Relaxed crystal structures

Zr4Ir (I4/m), relaxed in BEEF-vdW:
{"group": "I4/m", "cell": {"a": 7.865, "c": 3.395}, "sites": [["Zr", "8h", 0.2198, 0.4136, 0], ["Ir", "2a", 0, 0, 0]]}
